Relaxed structures from a DFT study of these cases:
- Hf on Si's site paired with interstitial Si in Hf2Si (I4/mcm)
- Si vacancy in Hf2Si (I4/mcm)
- interstitial Hf in Hf2Si (I4/mcm)
- Hf vacancy in Hf2Si (I4/mcm)
- Si on Hf's site in Hf2Si (I4/mcm)
- Hf on Si's site in Hf2Si (I4/mcm)

They can include metastable forms and reference structures, such as a clean host or a free molecule. Learned potentials proposed many of the starting structures, and made any amorphous part.

A periodic cell (Hf65Si31), relaxed in r2SCAN:
96
Lattice="0 13.1143 0 -13.1143 0 0 -6.5571 6.5571 10.3427" pbc="T T T"
Hf -2.241 1.037 -0.001
Hf -7.594 4.316 -0.001
Hf -10.873 12.078 -0.001
Si -9.848 3.291 1.291
Si -3.266 3.291 1.291
Si -13.114 6.557 1.291
Si -6.557 6.557 1.291
Si -9.848 9.823 1.291
Si -3.266 9.823 1.291
Si -13.114 13.114 1.291
Hf -6.556 13.115 1.291
Hf -14.146 2.25 2.586
Hf -7.627 2.304 2.645
Hf -12.093 4.308 2.586
Hf -5.521 4.316 2.583
Hf -8.807 5.526 2.586
Hf -2.249 5.536 2.586
Hf -10.865 7.579 2.586
Hf -4.308 7.589 2.586
Hf -14.136 8.806 2.586
Hf -7.594 8.798 2.583
Hf -5.488 10.81 2.644
Hf -12.083 10.865 2.586
Hf -8.861 12.045 2.644
Hf -2.241 12.078 2.583
Hf -10.873 14.151 2.584
Hf -4.253 14.184 2.645
Si -9.855 3.283 3.89
Si -3.275 3.298 3.89
Si -13.114 6.557 3.872
Si -6.557 6.557 3.878
Si -9.839 9.817 3.89
Si -3.26 9.832 3.89
Si -13.114 13.114 3.878
Si -6.557 13.114 3.943
Hf -14.139 4.312 5.161
Hf -7.589 4.308 5.169
Hf -10.869 5.533 5.161
Hf -4.308 5.535 5.172
Hf -15.359 7.582 5.161
Hf -8.806 7.58 5.172
Hf -12.089 8.803 5.161
Hf -5.525 8.806 5.169
Hf -7.586 10.849 5.192
Hf -14.137 10.865 5.172
Hf -10.865 12.082 5.169
Hf -4.292 12.086 5.192
Hf -15.363 14.147 5.169
Hf -8.823 14.143 5.192
Hf -12.092 15.364 5.172
Hf -5.529 15.38 5.192
Si -13.114 6.558 6.446
Si -6.557 6.557 6.463
Si -16.392 9.837 6.463
Si -9.835 9.835 6.463
Si -13.114 13.114 6.463
Si -6.557 13.114 6.48
Si -16.394 16.394 6.463
Si -9.837 16.392 6.463
Hf -15.38 5.529 7.733
Hf -10.849 7.586 7.733
Hf -14.143 8.823 7.733
Hf -12.086 17.406 7.733
Hf -8.806 5.525 7.756
Hf -17.422 7.59 7.756
Hf -7.58 8.807 7.753
Hf -12.082 10.866 7.756
Hf -5.532 10.869 7.764
Hf -15.364 12.092 7.753
Hf -8.802 12.09 7.764
Hf -17.426 14.139 7.764
Hf -10.865 14.137 7.753
Hf -14.146 15.364 7.756
Hf -7.582 15.36 7.764
Hf -5.535 17.422 7.753
Si -13.115 6.557 8.982
Si -6.557 6.557 9.048
Si -9.817 9.84 9.035
Si -16.397 9.855 9.036
Si -13.114 13.115 9.048
Si -16.412 16.389 9.036
Si -9.832 16.374 9.035
Si -6.557 13.114 9.054
Hf -15.418 7.626 10.281
Hf -18.64 8.807 10.34
Hf -12.045 8.862 10.281
Hf -7.579 10.866 10.34
Hf -17.422 12.093 10.339
Hf -10.865 12.083 10.34
Hf -15.364 14.146 10.339
Hf -8.806 14.136 10.339
Hf -18.65 15.364 10.339
Hf -12.078 15.356 10.342
Hf -14.184 17.368 10.281
Hf -7.589 17.422 10.34
Hf -10.81 18.602 10.28

A periodic cell (Hf63Si33), relaxed in r2SCAN:
96
Lattice="0 13.1143 0 -13.1143 0 0 -6.5571 6.5571 10.3427" pbc="T T T"
Hf -8.834 1.003 -0.001
Hf -2.233 1.048 -0.001
Si -5.925 2.099 -0.001
Hf -12.085 2.252 -0.001
Hf -7.565 4.281 -0.001
Hf -1.007 4.322 -0.001
Hf -10.853 5.532 -0.001
Hf -4.269 5.571 -0.001
Hf -8.799 7.58 -0.001
Hf -2.228 7.6 -0.001
Hf -12.085 8.812 -0.001
Hf -5.523 8.81 -0.001
Hf -7.599 10.85 -0.001
Hf -1.025 10.87 -0.001
Hf -10.874 12.069 -0.001
Hf -4.32 12.091 -0.001
Si -9.831 3.277 1.283
Si -3.243 3.319 1.286
Si -6.546 6.549 1.282
Si -13.099 6.565 1.299
Si -9.84 9.825 1.298
Si -3.273 9.845 1.292
Si -13.114 13.117 1.295
Si -6.616 13.053 1.309
Hf -4.343 14.186 2.512
Hf -7.582 2.236 2.551
Hf -14.134 2.264 2.581
Hf -12.072 4.314 2.592
Hf -5.513 4.296 2.55
Hf -8.793 5.521 2.576
Hf -2.231 5.543 2.59
Hf -10.853 7.581 2.595
Hf -4.3 7.593 2.584
Hf -14.135 8.814 2.59
Hf -7.585 8.801 2.591
Hf -12.085 10.865 2.589
Hf -5.527 10.864 2.582
Hf -8.829 12.073 2.595
Hf -2.267 12.111 2.576
Hf -10.867 14.144 2.587
Si -9.823 3.278 3.875
Si -3.271 3.286 3.861
Si -6.548 6.549 3.87
Si -13.104 6.566 3.886
Si -9.838 9.83 3.89
Si -3.271 9.844 3.876
Si -13.115 13.114 3.878
Si -6.562 13.118 3.866
Hf -5.525 15.368 5.132
Hf -14.137 4.308 5.172
Hf -7.577 4.306 5.164
Hf -10.86 5.54 5.185
Hf -4.304 5.527 5.16
Hf -15.359 7.588 5.175
Hf -8.809 7.589 5.184
Hf -12.083 8.811 5.209
Hf -5.525 8.81 5.168
Hf -14.134 10.863 5.177
Hf -7.58 10.865 5.169
Hf -10.861 12.084 5.181
Hf -4.303 12.097 5.156
Hf -15.366 14.146 5.157
Hf -8.802 14.145 5.166
Hf -12.082 15.367 5.173
Si -13.119 6.56 6.475
Si -6.558 6.556 6.463
Si -16.38 9.835 6.466
Si -9.828 9.844 6.48
Si -13.105 13.107 6.471
Si -6.547 13.124 6.455
Si -16.395 16.387 6.451
Si -9.828 16.401 6.465
Hf -15.386 5.516 7.746
Hf -5.514 10.871 7.749
Hf -17.41 14.138 7.746
Hf -14.142 15.358 7.75
Hf -8.824 5.553 7.764
Hf -17.424 7.587 7.754
Hf -10.9 7.629 7.829
Hf -14.139 8.793 7.789
Hf -7.577 8.821 7.76
Hf -12.071 10.853 7.79
Hf -15.35 12.078 7.765
Hf -8.788 12.1 7.75
Hf -10.858 14.151 7.757
Hf -7.578 15.371 7.751
Hf -12.084 17.421 7.759
Hf -5.527 17.422 7.752
Si -13.173 6.496 9.032
Si -6.557 6.56 9.046
Si -6.542 13.122 9.042
Si -16.397 16.383 9.043
Si -9.83 16.402 9.049
Si -16.388 9.834 9.058
Si -9.8 9.876 9.055
Si -13.104 13.107 9.059
